Relaxed structures: Fm-3m SrF2(110) on Pm-3m SrZrO3(110)

1 cell of SrF2(110) on 1 of SrZrO3(110), with [1-10] along [001]; the film is strained by +1.4% and +1.4% in the plane and −1.2% along its normal. The learned potential PET-MAD placed the film on the substrate, for up to three pairs of terminations. DFT then relaxed up to 6 Å on each side of the interface, with the rest of the substrate held and the rest of the film rigid, and the same atoms of each slab alone.

The interface (18 F, 21 O, 16 Sr and 7 Zr atoms), relaxed in r2SCAN+rVV10:
62
Lattice="4.1398 0 0 0 5.8546 0 0 0 51.2" pbc="T T F"
O 2.075 4.827 6.733
O 0.002 2.68 7.441
Sr 0.002 0.119 7.59
Zr 2.072 3.133 7.644
O 2.071 1.164 8.803
O 2.069 4.005 9.404
Zr 2.07 0.033 10.482
O 0.001 5.761 10.523
Sr 0 3.079 10.688
O 2.07 1.464 11.998
O 2.07 4.391 11.998
Sr 0 0 13.461
O 0 2.927 13.461
Zr 2.07 2.927 13.461
O 2.07 1.464 14.925
O 2.07 4.391 14.925
O 0 0 16.389
Zr 2.07 0 16.389
Sr 0 2.927 16.389
O 2.07 1.464 17.852
O 2.07 4.391 17.852
Sr 0 0 19.316
O 0 2.927 19.316
Zr 2.07 2.927 19.316
O 2.07 1.464 20.78
O 2.07 4.391 20.78
Sr 0 3.052 22.012
O 0 5.816 22.149
Zr 2.07 0.005 22.303
O 2.07 3.924 23.281
O 2.07 0.957 24.11
Zr 2.07 2.965 24.963
O 0.001 2.624 25.109
Sr 0.001 0.033 25.503
O 2.071 4.569 26.104
F 0.002 0.204 28.036
F 0.003 3.24 28.51
Sr 2.072 4.523 28.495
Sr 0.003 1.624 30.306
F 2.073 0.185 30.36
F 2.073 3.02 30.44
F 0.003 0.132 32.355
F 0.003 3.086 32.374
Sr 2.073 4.535 32.395
F 2.073 0.161 34.384
Sr 0.003 1.609 34.384
F 2.073 3.057 34.384
F 0.003 0.13 36.401
F 0.003 3.088 36.401
Sr 2.073 4.536 36.401
F 2.073 0.161 38.419
Sr 0.003 1.609 38.419
F 2.073 3.057 38.419
F 0.003 0.133 40.449
F 0.004 3.083 40.45
Sr 2.072 4.536 40.413
F 2.073 0.164 42.427
F 2.073 3.054 42.428
Sr 0.001 1.609 42.522
Sr 2.074 4.536 44.306
F 0.005 0.032 44.436
F 0.005 3.185 44.442

The strained slab of Fm-3m SrF2(110) alone (18 F and 9 Sr atoms), relaxed in r2SCAN+rVV10:
27
Lattice="4.1398 0 0 0 5.8546 0 0 0 30.24" pbc="T T F"
F 0.006 0.037 7.085
F 0.007 3.19 7.079
Sr 2.075 4.541 7.215
Sr 0.003 1.615 8.996
F 2.075 0.169 9.094
F 2.075 3.058 9.093
F 0.005 0.14 11.074
F 0.005 3.089 11.073
Sr 2.075 4.542 11.11
F 2.075 0.166 13.103
Sr 0.005 1.614 13.103
F 2.075 3.062 13.103
F 0.005 0.135 15.12
F 0.005 3.093 15.12
Sr 2.075 4.542 15.12
F 2.075 0.166 17.138
Sr 0.005 1.614 17.138
F 2.075 3.062 17.138
Sr 2.074 4.541 19.131
F 0.005 0.139 19.168
F 0.005 3.088 19.169
F 2.075 0.169 21.146
F 2.075 3.059 21.147
Sr 0.003 1.615 21.241
Sr 2.075 4.541 23.025
F 0.007 0.037 23.155
F 0.007 3.19 23.161
